Relaxed point defects in In2Ge2O7 (Fd-3m)

Each is one defect in a periodic cell, named by the atoms that it adds and removes. Nearby atoms may have rearranged, and its site needn't be the most stable one. Unless it was free, the lattice is the bulk crystal's, which may come from another functional.

In in place of one O atom (Ge16In17O55, charge +1), loosely relaxed in r2SCAN:
88
Lattice="0 9.7381 0 -9.7381 0 0 0 0 9.7381" pbc="T T T"
Ge -2.381 2.426 0.007
In -2.478 7.295 0.016
Ge -7.278 7.368 0.028
In -6.619 2.33 0.128
In -9.667 9.41 0.369
O -1.019 3.598 0.644
O -6.048 8.568 0.808
O -8.39 4.425 0.949
O -5.337 1.19 1.248
O -1.584 1.162 1.248
O -6.466 6.138 1.233
O -3.567 8.903 1.219
O -3.454 3.182 1.32
O -3.646 6.07 1.258
O -0.862 6.061 1.268
O -8.488 7.86 1.372
O -5.883 3.717 1.647
O -1.197 8.426 1.808
Ge -7.304 4.838 2.361
Ge -4.737 2.435 2.5
In -2.431 4.822 2.454
In -4.905 7.28 2.463
In -7.431 9.676 2.492
Ge -2.422 9.677 2.483
Ge -0.025 7.157 2.561
In -9.672 2.081 2.735
O -3.555 1.211 3.27
O -7.988 3.371 3.319
O -8.611 5.878 3.267
O -6.034 1.62 3.61
O -1.197 3.546 3.611
O -1.181 0.612 3.711
O -4.072 3.637 3.728
O -6.163 5.585 3.655
O -1.303 6.444 3.715
O -6.131 8.483 3.688
O -3.251 8.492 3.675
O -9.006 8.331 3.828
O -3.737 6.076 4.117
O -8.483 1.056 4.288
Ge -7.278 2.402 4.794
In -2.478 2.414 4.873
Ge -4.938 4.869 4.876
In -0.122 4.894 4.874
In -7.322 7.251 4.922
Ge -2.536 7.269 4.907
In -4.904 9.708 4.893
Ge -0.023 9.606 4.993
O -6.18 3.663 5.597
O -1.302 8.464 5.723
O -8.657 3.276 5.77
O -6.472 1.202 6.033
O -3.648 1.179 6.106
O -0.867 1.176 6.071
O -3.774 4.104 6.141
O -8.6 6.078 6.095
O -5.717 6.088 6.088
O -1.768 6.064 6.119
O -3.738 8.062 6.092
O -8.607 8.905 6.273
O -1.36 3.636 6.435
O -6.165 8.517 6.587
Ge -0.028 2.503 7.04
In -4.888 2.462 7.186
Ge -7.308 0.07 7.33
In -7.339 4.89 7.287
Ge -2.53 4.856 7.322
Ge -4.935 7.305 7.302
In -0.111 7.305 7.284
In -2.42 9.736 7.357
O -8.419 1.469 7.724
O -3.761 6.051 8.072
O -9.111 3.938 8.218
O -5.982 3.748 8.427
O -5.908 0.789 8.463
O -1.054 1.786 8.532
O -1.351 5.726 8.545
O -6.17 6.576 8.51
O -4.074 8.458 8.53
O -3.199 3.629 8.566
O -1.196 8.558 8.625
O -8.003 8.829 8.783
O -8.647 6.376 8.893
O -3.479 1.133 8.985
In -9.073 2.383 9.735
In -4.878 4.993 9.701
Ge -0.017 5.102 9.671
Ge -4.75 9.677 9.733

In in place of one O atom (Ge16In17O55, charge +3), loosely relaxed in r2SCAN:
88
Lattice="0 9.7381 0 -9.7381 0 0 0 0 9.7381" pbc="T T T"
Ge -7.248 7.225 0.023
O -1.279 3.723 0.726
O -5.791 8.268 0.687
O -1.602 1.291 1.144
O -3.738 3.281 1.128
O -3.47 9.113 1.058
O -8.546 1.211 1.223
O -8.577 4.064 1.199
O -6.504 5.872 1.187
O -3.619 6.11 1.165
O -0.757 6.123 1.16
O -8.308 7.897 1.412
O -1.017 8.589 1.617
O -6.217 3.367 1.704
In -5.164 0.17 2.261
In -0.043 2.515 2.34
Ge -2.22 0.043 2.39
Ge -7.368 4.726 2.447
In -2.362 4.95 2.383
Ge -9.726 7.216 2.444
Ge -4.762 2.697 2.549
In -5.021 6.959 2.478
In -7.783 9.576 2.597
O -3.474 1.371 3.059
O -8.588 5.941 3.248
O -3.176 8.643 3.523
O -1.022 0.817 3.586
O -8.098 3.475 3.635
O -1.22 3.683 3.62
O -3.98 3.834 3.647
O -6.149 5.501 3.649
O -1.313 6.558 3.568
O -6.068 8.471 3.699
O -9.038 8.368 3.803
O -5.796 1.745 3.903
O -3.757 6.201 4.08
O -8.312 1.022 4.275
Ge -2.486 7.383 4.787
Ge -7.25 2.41 4.946
In -2.38 2.458 4.863
In -0.018 4.846 4.886
Ge -4.872 4.916 4.906
In -7.346 7.251 4.918
Ge -9.729 9.727 4.956
In -5.024 9.694 5.212
O -1.316 8.603 5.614
O -6.075 3.685 5.683
O -5.702 6.135 6.036
O -1.691 6.153 6.015
O -3.761 8.089 5.963
O -3.62 1.268 6.063
O -0.76 1.271 6.051
O -8.498 3.192 6.1
O -3.644 4.155 6.067
O -8.553 6.052 6.119
O -8.59 8.922 6.231
O -6.507 1.245 6.299
O -1.204 3.701 6.485
O -6.152 8.521 6.67
In -2.363 0.05 7.221
Ge -2.409 4.932 7.242
Ge -0.019 2.473 7.281
In -4.806 2.562 7.265
In -7.327 4.845 7.325
Ge -4.873 7.265 7.253
In -0.015 7.285 7.327
Ge -7.369 9.724 7.445
O -3.642 6.109 8.018
O -8.579 1.234 8.106
O -3.979 8.53 8.329
O -1.281 1.707 8.45
O -6.097 3.634 8.538
O -9.001 3.659 8.512
O -3.182 3.708 8.467
O -1.201 5.687 8.47
O -6.074 6.488 8.485
O -1.219 8.552 8.488
O -8.098 8.535 8.696
O -6.218 0.728 8.803
O -3.742 1.311 8.895
O -8.496 6.071 8.98
Ge -4.76 9.623 9.473
In -4.805 4.908 9.608
In -0.043 0.094 9.657
In -7.41 2.472 9.698
Ge -2.463 2.486 9.687
Ge -0.016 4.891 9.698
In -2.378 7.309 9.715

In in place of one O atom (Ge16In17O55, charge +5), loosely relaxed in r2SCAN:
88
Lattice="0 9.7381 0 -9.7381 0 0 0 0 9.7381" pbc="T T T"
Ge -7.342 7.222 0.043
O -1.277 3.756 0.711
O -5.872 8.818 1.001
O -3.355 9.197 0.977
O -1.477 1.331 1.096
O -3.711 3.296 1.12
O -8.435 1.195 1.234
O -8.562 4.077 1.154
O -6.529 5.915 1.224
O -0.749 6.146 1.151
O -3.648 6.155 1.188
O -8.239 7.853 1.493
O -6.164 3.413 1.632
O -0.912 8.595 1.586
Ge -2.028 0.082 2.331
In -9.733 2.523 2.313
In -2.358 4.942 2.349
Ge -7.395 4.69 2.448
Ge -4.743 2.679 2.498
In -5.116 6.793 2.537
Ge -9.707 7.201 2.467
In -7.636 9.58 2.59
In -4.683 9.561 2.589
O -3.36 1.424 2.953
O -8.637 5.865 3.258
O -5.86 1.41 3.383
O -3.017 8.651 3.476
O -0.925 0.832 3.565
O -8.07 3.363 3.555
O -1.229 3.669 3.59
O -1.333 6.548 3.571
O -4.026 3.797 3.653
O -6.234 5.447 3.733
O -9.003 8.343 3.825
O -6.074 8.396 3.758
O -3.81 6.191 4.11
O -8.254 0.942 4.311
In -2.391 2.46 4.849
Ge -2.509 7.368 4.793
Ge -4.902 4.865 4.937
In -0.129 4.897 4.877
In -7.394 7.214 4.947
Ge -7.355 2.389 4.954
Ge -9.719 9.702 4.96
In -5.136 9.655 5.36
O -6.006 3.483 5.535
O -1.35 8.604 5.607
O -3.833 8.061 5.934
O -3.664 1.255 6.031
O -0.766 1.284 6.014
O -1.741 6.159 6.018
O -8.524 3.234 6.077
O -3.666 4.145 6.083
O -8.627 6.05 6.119
O -5.771 6.002 6.176
O -6.552 1.213 6.253
O -8.659 8.916 6.304
O -1.234 3.717 6.467
O -6.253 8.441 6.699
In -2.362 0.078 7.212
Ge -0.055 2.491 7.255
In -4.811 2.565 7.278
In -7.42 4.838 7.316
Ge -2.439 4.937 7.252
Ge -4.901 7.259 7.292
In -0.124 7.295 7.274
Ge -7.411 9.722 7.472
O -3.644 6.141 8.036
O -8.587 1.274 8.088
O -4.033 8.594 8.307
O -1.316 1.724 8.404
O -9.035 3.679 8.485
O -6.119 3.706 8.484
O -3.194 3.736 8.475
O -1.215 5.71 8.459
O -1.232 8.583 8.492
O -6.181 0.809 8.73
O -5.973 6.677 8.704
O -8.079 8.611 8.802
O -3.763 1.381 8.942
O -8.492 6.081 8.935
Ge -4.755 9.691 9.479
In -0.001 0.124 9.638
In -4.803 4.919 9.612
In -7.423 2.508 9.658
Ge -2.437 2.519 9.672
Ge -0.032 4.914 9.679
In -2.376 7.328 9.717

In in place of one O atom (Ge16In17O55, charge -1), loosely relaxed in r2SCAN:
88
Lattice="0 9.7381 0 -9.7381 0 0 0 0 9.7381" pbc="T T T"
Ge -2.389 2.366 0.018
In -4.85 4.896 0.029
Ge -7.371 7.351 0.019
In -2.437 7.296 0.051
O -0.988 3.408 0.713
O -6.362 8.777 0.699
O -1.97 1.032 1.206
O -5.412 1.33 1.2
O -8.415 4.356 1.204
O -8.718 7.777 1.186
O -3.483 3.252 1.299
O -0.862 5.87 1.309
O -3.649 6.08 1.296
O -6.478 6.278 1.312
O -3.897 8.877 1.33
O -5.891 3.86 1.724
O -1.49 8.263 1.836
In -9.695 0.085 1.866
In -7.056 0.396 2.349
In -9.314 2.697 2.333
Ge -4.774 2.552 2.456
In -2.436 4.822 2.506
Ge -7.19 4.985 2.458
Ge -0.076 7.084 2.483
In -4.886 7.277 2.544
Ge -2.674 9.661 2.49
O -3.704 1.227 3.308
O -8.506 6.063 3.307
O -1.282 0.6 3.618
O -6.062 1.826 3.609
O -1.105 3.583 3.604
O -7.924 3.705 3.625
O -9.14 8.485 3.591
O -6.148 8.626 3.608
O -4.016 3.682 3.745
O -6.056 5.721 3.753
O -1.238 6.413 3.772
O -3.325 8.499 3.788
O -3.651 6.091 4.213
O -8.509 1.228 4.272
In -2.372 2.371 4.807
In -7.353 7.357 4.816
Ge -7.28 2.464 4.888
In -0.009 4.863 4.902
In -4.871 9.728 4.909
Ge -0.015 9.72 4.891
Ge -4.852 4.882 4.974
Ge -2.441 7.288 4.971
O -6.083 3.658 5.676
O -1.206 8.506 5.68
O -6.414 1.195 5.979
O -0.834 1.256 5.986
O -8.546 3.318 5.989
O -8.46 8.901 5.966
O -3.63 1.228 6.091
O -8.508 6.1 6.087
O -3.686 4.103 6.194
O -5.632 6.056 6.194
O -1.681 6.106 6.197
O -3.608 8.05 6.214
O -1.262 3.697 6.463
O -6.019 8.482 6.466
Ge -7.213 9.707 7.144
Ge -0.033 2.516 7.154
In -4.832 2.448 7.338
In -7.29 4.901 7.338
In -0.026 7.239 7.322
In -2.493 9.714 7.331
Ge -2.456 4.86 7.367
Ge -4.867 7.279 7.373
O -8.48 1.252 7.569
O -3.661 6.069 8.162
O -8.031 8.465 8.344
O -6.044 0.75 8.396
O -1.262 1.7 8.364
O -8.995 3.688 8.404
O -6.057 3.679 8.536
O -1.263 8.47 8.479
O -3.159 3.642 8.602
O -1.244 5.611 8.591
O -6.087 6.578 8.61
O -4.126 8.488 8.608
O -3.654 1.202 8.934
O -8.526 6.08 8.925
In -9.482 0.23 9.094
Ge -4.916 0.016 9.714
In -7.38 2.352 9.704
Ge -9.722 4.831 9.707

In in place of one O atom (Ge16In17O55, charge -3), loosely relaxed in r2SCAN:
88
Lattice="0 9.7381 0 -9.7381 0 0 0 0 9.7381" pbc="T T T"
Ge -2.447 2.425 0.009
In -4.889 4.849 0.012
Ge -7.313 7.291 0.009
In -7.421 2.318 0.118
In -2.384 7.354 0.057
O -1.239 3.703 0.68
O -6.036 8.499 0.68
O -5.27 1.239 1.195
O -2.007 1.187 1.247
O -3.622 3.303 1.237
O -8.5 4.469 1.195
O -6.435 6.116 1.237
O -3.648 6.09 1.209
O -0.876 6.054 1.22
O -8.552 7.732 1.247
O -3.684 8.862 1.22
O -6.034 3.705 1.724
O -1.31 8.428 1.835
In -9.425 0.314 2.118
In -6.888 0.223 2.21
In -9.515 2.85 2.21
In -2.464 4.863 2.44
In -4.875 7.274 2.44
Ge -4.805 2.501 2.462
Ge -7.237 4.933 2.463
Ge -0.034 7.171 2.467
Ge -2.568 9.705 2.467
O -3.683 1.214 3.309
O -8.524 6.055 3.309
O -1.308 0.599 3.742
O -6.036 1.753 3.672
O -7.985 3.703 3.673
O -4.058 3.676 3.689
O -1.223 3.689 3.656
O -6.062 5.68 3.689
O -1.255 6.451 3.69
O -9.139 8.43 3.742
O -6.049 8.516 3.656
O -3.287 8.483 3.69
O -3.666 6.072 4.135
O -8.551 1.187 4.437
In -2.385 2.375 4.817
In -7.363 7.353 4.817
Ge -7.312 2.426 4.88
Ge -4.874 4.865 4.911
In -0.009 4.864 4.9
Ge -2.459 7.279 4.894
In -4.875 9.73 4.9
Ge -0.033 9.705 5.001
O -6.095 3.643 5.661
O -1.255 8.483 5.721
O -6.436 1.197 6.056
O -3.648 1.225 6.082
O -0.874 1.215 6.117
O -8.541 3.303 6.056
O -3.679 4.088 6.113
O -8.513 6.089 6.082
O -5.65 6.06 6.113
O -1.699 6.072 6.101
O -3.665 8.039 6.101
O -8.523 8.865 6.117
O -1.255 3.675 6.493
O -6.062 8.484 6.493
Ge -0.028 2.502 7.24
Ge -7.236 9.71 7.24
In -4.889 2.423 7.324
In -7.315 4.849 7.324
Ge -2.476 4.864 7.308
Ge -4.874 7.262 7.308
In -0.006 7.273 7.308
In -2.464 9.732 7.309
O -8.499 1.239 7.709
O -3.679 6.059 8.084
O -6.034 0.709 8.468
O -1.239 1.753 8.47
O -6.112 3.626 8.547
O -3.227 3.643 8.528
O -9.029 3.704 8.468
O -1.256 5.68 8.497
O -6.095 6.511 8.528
O -7.985 8.499 8.469
O -4.058 8.482 8.497
O -1.224 8.514 8.481
O -3.623 1.197 8.87
O -8.541 6.116 8.87
In -9.518 0.22 9.323
Ge -0.029 4.933 9.67
Ge -4.806 9.709 9.67

In in place of one O atom (Ge16In17O55, charge +2, atomic moments summing to 0.8 μB), loosely relaxed in r2SCAN:
88
Lattice="0 9.7381 0 -9.7381 0 0 0 0 9.7381" pbc="T T T"
In -9.142 2.343 0.048
Ge -7.277 7.373 0.032
Ge -4.748 9.674 0
In -6.623 2.334 0.124
In -9.705 9.385 0.31
O -1.054 3.616 0.643
O -6.041 8.562 0.823
O -8.385 4.333 0.935
O -1.564 1.172 1.24
O -6.495 6.129 1.23
O -3.648 6.062 1.25
O -3.557 8.906 1.214
O -5.382 1.163 1.276
O -3.474 3.174 1.316
O -0.828 6.078 1.257
O -8.458 7.965 1.398
O -5.903 3.694 1.639
O -1.183 8.44 1.799
Ge -7.306 4.829 2.36
In -2.429 4.833 2.449
Ge -4.734 2.43 2.504
In -4.886 7.259 2.478
In -7.305 9.684 2.484
Ge -2.416 9.68 2.481
Ge -0.014 7.177 2.561
In -9.705 2.133 2.765
O -8.611 5.874 3.237
O -3.543 1.215 3.268
O -7.989 3.373 3.329
O -6.025 1.607 3.618
O -1.218 3.573 3.629
O -6.161 5.582 3.648
O -1.165 0.618 3.698
O -4.082 3.641 3.723
O -1.296 6.456 3.705
O -6.099 8.47 3.702
O -3.239 8.494 3.671
O -8.984 8.323 3.835
O -3.731 6.077 4.113
O -8.452 1.029 4.189
Ge -7.276 2.398 4.791
In -2.492 2.439 4.89
Ge -4.939 4.871 4.872
In -0.123 4.905 4.877
In -7.314 7.251 4.923
Ge -2.527 7.273 4.9
In -4.884 9.697 4.913
Ge -0.012 9.605 4.975
O -6.181 3.662 5.599
O -1.295 8.471 5.71
O -8.661 3.244 5.769
O -6.5 1.206 6.045
O -3.651 1.188 6.113
O -0.835 1.183 6.059
O -3.77 4.106 6.133
O -8.594 6.075 6.096
O -5.717 6.09 6.086
O -1.765 6.065 6.112
O -3.732 8.065 6.091
O -8.607 8.931 6.277
O -1.35 3.641 6.449
O -6.162 8.525 6.59
Ge -0.023 2.502 7.057
In -4.894 2.473 7.187
Ge -7.312 0.071 7.339
In -7.335 4.893 7.283
Ge -2.528 4.857 7.319
Ge -4.935 7.307 7.3
In -0.117 7.297 7.268
In -2.421 9.736 7.342
O -8.412 1.481 7.817
O -3.758 6.056 8.07
O -9.095 3.909 8.247
O -6.012 3.735 8.441
O -5.929 0.799 8.488
O -1.081 1.786 8.521
O -1.342 5.715 8.536
O -6.172 6.575 8.512
O -4.086 8.463 8.526
O -3.225 3.632 8.559
O -1.219 8.539 8.595
O -8.005 8.821 8.781
O -8.651 6.379 8.923
O -3.499 1.136 8.992
Ge -2.408 2.432 9.737
In -4.884 4.993 9.692
Ge -0.014 5.09 9.668
In -2.491 7.28 9.733

In in place of one O atom (Ge16In17O55, charge +4, atomic moments summing to 0.7 μB), loosely relaxed in r2SCAN:
88
Lattice="0 9.7381 0 -9.7381 0 0 0 0 9.7381" pbc="T T T"
Ge -7.268 7.243 0.055
O -1.265 3.741 0.702
O -5.828 8.45 0.843
O -3.388 9.169 0.987
O -1.523 1.314 1.111
O -3.711 3.306 1.115
O -0.756 6.132 1.146
O -8.564 4.057 1.167
O -6.515 5.872 1.207
O -3.633 6.14 1.168
O -8.455 1.179 1.25
O -8.277 7.852 1.476
O -0.962 8.591 1.604
O -6.195 3.361 1.669
In -0.012 2.513 2.321
In -2.363 4.938 2.347
Ge -2.112 0.067 2.355
Ge -7.389 4.693 2.449
Ge -4.744 2.681 2.508
In -5.091 6.861 2.494
Ge -9.731 7.195 2.46
In -4.875 9.709 2.462
In -7.731 9.542 2.621
O -3.385 1.433 3.001
O -8.646 5.87 3.251
O -1.366 6.57 3.546
O -3.163 8.68 3.469
O -0.957 0.816 3.564
O -8.083 3.391 3.583
O -1.225 3.677 3.595
O -4.02 3.833 3.632
O -5.822 1.591 3.739
O -6.22 5.481 3.703
O -6.099 8.446 3.723
O -9.034 8.324 3.841
O -3.814 6.215 4.093
O -8.274 0.949 4.314
Ge -2.523 7.388 4.778
Ge -7.272 2.375 4.927
In -2.387 2.473 4.858
Ge -4.893 4.893 4.917
In -0.069 4.862 4.883
In -7.371 7.225 4.946
Ge -9.734 9.708 4.966
In -5.101 9.687 5.314
O -6.038 3.586 5.615
O -1.373 8.626 5.589
O -3.823 8.079 5.937
O -3.64 1.272 6.044
O -0.765 1.286 6.026
O -1.713 6.172 6.002
O -8.497 3.197 6.069
O -3.643 4.162 6.06
O -8.589 6.043 6.125
O -5.739 6.058 6.12
O -6.526 1.232 6.304
O -8.655 8.919 6.296
O -1.208 3.719 6.469
O -6.23 8.47 6.683
In -2.364 0.08 7.221
Ge -2.415 4.949 7.234
Ge -0.023 2.488 7.256
In -4.795 2.578 7.267
In -7.361 4.836 7.315
Ge -4.89 7.268 7.276
In -0.062 7.286 7.312
Ge -7.399 9.722 7.474
O -3.625 6.146 8.021
O -8.583 1.259 8.109
O -4.026 8.586 8.305
O -1.292 1.727 8.416
O -9.002 3.679 8.482
O -6.098 3.672 8.51
O -3.179 3.738 8.459
O -1.194 5.703 8.453
O -1.227 8.575 8.486
O -6.017 6.576 8.597
O -6.212 0.764 8.807
O -8.091 8.58 8.772
O -3.748 1.361 8.904
O -8.477 6.089 8.968
Ge -4.753 9.675 9.489
In -4.793 4.92 9.599
In -0.016 0.111 9.653
In -7.407 2.488 9.681
Ge -2.441 2.514 9.666
Ge -0.009 4.908 9.679
In -2.376 7.319 9.706

In in place of one O atom (Ge16In17O55, charge -2, atomic moments summing to 0.8 μB), loosely relaxed in r2SCAN:
88
Lattice="0 9.7381 0 -9.7381 0 0 0 0 9.7381" pbc="T T T"
In -7.396 2.343 0.049
Ge -2.419 2.404 0.016
In -4.873 4.865 0.022
Ge -7.334 7.32 0.016
In -2.405 7.334 0.052
O -1.142 3.597 0.707
O -6.141 8.596 0.707
O -5.337 1.275 1.194
O -8.464 4.403 1.194
O -0.864 5.991 1.248
O -3.648 6.09 1.245
O -3.748 8.874 1.248
O -1.959 1.15 1.259
O -3.57 3.282 1.259
O -6.455 6.168 1.259
O -8.588 7.779 1.259
O -5.977 3.761 1.719
O -1.38 8.358 1.841
In -9.543 0.195 1.991
In -6.951 0.307 2.277
In -9.43 2.787 2.276
Ge -4.793 2.519 2.458
In -2.449 4.845 2.46
Ge -7.219 4.945 2.458
Ge -0.05 7.129 2.477
In -4.893 7.289 2.461
Ge -2.609 9.688 2.477
O -3.695 1.214 3.307
O -8.524 6.043 3.307
O -6.052 1.774 3.641
O -1.171 3.641 3.633
O -7.964 3.687 3.641
O -6.096 8.567 3.634
O -1.292 0.598 3.691
O -4.04 3.674 3.71
O -6.065 5.698 3.71
O -1.252 6.429 3.722
O -9.14 8.446 3.691
O -3.309 8.486 3.722
O -3.663 6.076 4.16
O -8.536 1.202 4.372
In -2.384 2.377 4.818
In -7.361 7.353 4.818
Ge -7.302 2.436 4.886
Ge -4.867 4.871 4.929
In -0.019 4.87 4.909
Ge -2.459 7.279 4.92
In -4.868 9.719 4.909
Ge -0.024 9.714 4.961
O -6.092 3.647 5.661
O -1.244 8.494 5.698
O -6.425 1.192 6.024
O -8.547 3.313 6.024
O -3.642 1.227 6.086
O -0.86 1.226 6.075
O -3.683 4.093 6.142
O -8.512 6.096 6.086
O -5.646 6.055 6.142
O -1.695 6.087 6.139
O -3.651 8.043 6.139
O -8.512 8.878 6.075
O -1.26 3.684 6.478
O -6.054 8.479 6.478
Ge -0.029 2.512 7.206
Ge -7.227 9.709 7.206
In -4.865 2.436 7.326
In -7.303 4.873 7.326
Ge -2.472 4.862 7.332
Ge -4.876 7.266 7.332
In -0.016 7.263 7.309
In -2.475 9.722 7.309
O -8.482 1.257 7.66
O -3.676 6.062 8.114
O -6.035 0.729 8.442
O -1.241 1.74 8.433
O -9.009 3.704 8.441
O -7.998 8.498 8.433
O -6.09 3.648 8.54
O -1.254 5.649 8.533
O -4.09 8.484 8.533
O -1.238 8.5 8.476
O -3.202 3.64 8.557
O -6.099 6.536 8.557
O -3.62 1.191 8.905
O -8.548 6.119 8.905
In -9.505 0.233 9.228
Ge -0.011 4.894 9.685
Ge -4.845 9.727 9.685

In in place of one Ge atom (Ge15In17O56, charge -1), loosely relaxed in r2SCAN:
88
Lattice="0 9.7381 0 -9.7381 0 0 0 0 9.7381" pbc="T T T"
Ge -4.869 0 0
In 0 0 -0.001
In -7.289 2.45 0.024
Ge -2.431 2.429 -0.001
Ge -0.001 4.869 -0.001
O -1.209 3.648 0.784
O -6.09 8.528 0.784
O -8.518 1.22 1.219
O -5.653 1.221 1.225
O -1.655 1.214 1.213
O -3.678 3.168 1.158
O -8.516 4.084 1.221
O -6.57 6.057 1.153
O -3.656 6.083 1.17
O -0.785 6.088 1.21
O -8.524 8.083 1.212
O -3.649 8.953 1.209
O -6.057 3.679 1.716
O -1.214 8.523 1.655
In -7.289 0.025 2.448
Ge -2.429 0 2.429
In -9.712 2.448 2.448
Ge -4.833 2.429 2.431
Ge -7.308 4.904 2.427
In -2.429 4.866 2.423
In -4.869 7.311 2.425
Ge 0 7.308 2.429
O -3.678 1.157 3.169
O -8.577 6.061 3.167
O -1.207 0.784 3.648
O -3.909 3.57 3.571
O -6.166 5.829 3.566
O -8.954 8.531 3.646
O -6.055 1.717 3.684
O -8.022 3.682 3.68
O -1.175 3.654 3.654
O -1.154 6.57 3.682
O -6.083 8.565 3.654
O -3.167 8.581 3.68
O -3.567 6.169 3.905
O -8.514 1.223 4.084
Ge -2.428 7.309 4.833
Ge -9.737 0.001 4.869
Ge -7.309 2.432 4.904
In -2.428 2.425 4.868
In -4.867 4.872 4.87
In -0.002 4.868 4.868
In -7.314 7.311 4.862
In -4.869 9.737 4.869
O -1.22 8.515 5.654
O -6.171 3.575 5.828
O -6.569 1.164 6.062
O -3.655 1.172 6.083
O -0.785 1.208 6.089
O -8.583 3.169 6.056
O -8.566 6.083 6.082
O -1.717 6.055 6.056
O -3.68 8.021 6.055
O -8.527 8.954 6.086
O -3.571 3.906 6.168
O -5.833 6.174 6.163
O -1.159 3.68 6.571
O -6.054 8.587 6.571
Ge -7.308 0.001 7.308
In -4.874 2.425 7.309
Ge 0 2.43 7.307
Ge -2.431 4.833 7.309
In -7.311 4.871 7.312
Ge -4.906 7.311 7.307
In -0.026 7.291 7.289
In -2.448 9.713 7.29
O -3.686 6.054 8.017
O -8.525 1.214 8.082
O -6.092 0.784 8.533
O -1.215 1.655 8.524
O -8.955 3.649 8.528
O -1.226 5.655 8.517
O -8.083 8.524 8.522
O -4.083 8.514 8.516
O -1.22 8.519 8.518
O -6.084 3.655 8.563
O -3.169 3.68 8.582
O -6.061 6.571 8.577
O -3.65 1.208 8.953
O -8.532 6.09 8.951
In -4.87 4.868 9.734
Ge -7.309 7.308 9.737
In -2.448 7.291 9.713
